Relaxed crystal structures

Cu2MnSn (Fm-3m), relaxed in PBE:
{"group": "Fm-3m", "cell": {"a": 6.239}, "sites": [["Cu", "8c", 0.25, 0.25, 0.25], ["Mn", "4a", 0, 0, 0], ["Sn", "4b", 0.5, 0.5, 0.5]]}

Mn2VAl (Fm-3m), relaxed in PBE:
{"group": "Fm-3m", "cell": {"a": 5.812}, "sites": [["Mn", "8c", 0.25, 0.25, 0.25], ["V", "4a", 0, 0, 0], ["Al", "4b", 0.5, 0.5, 0.5]]}
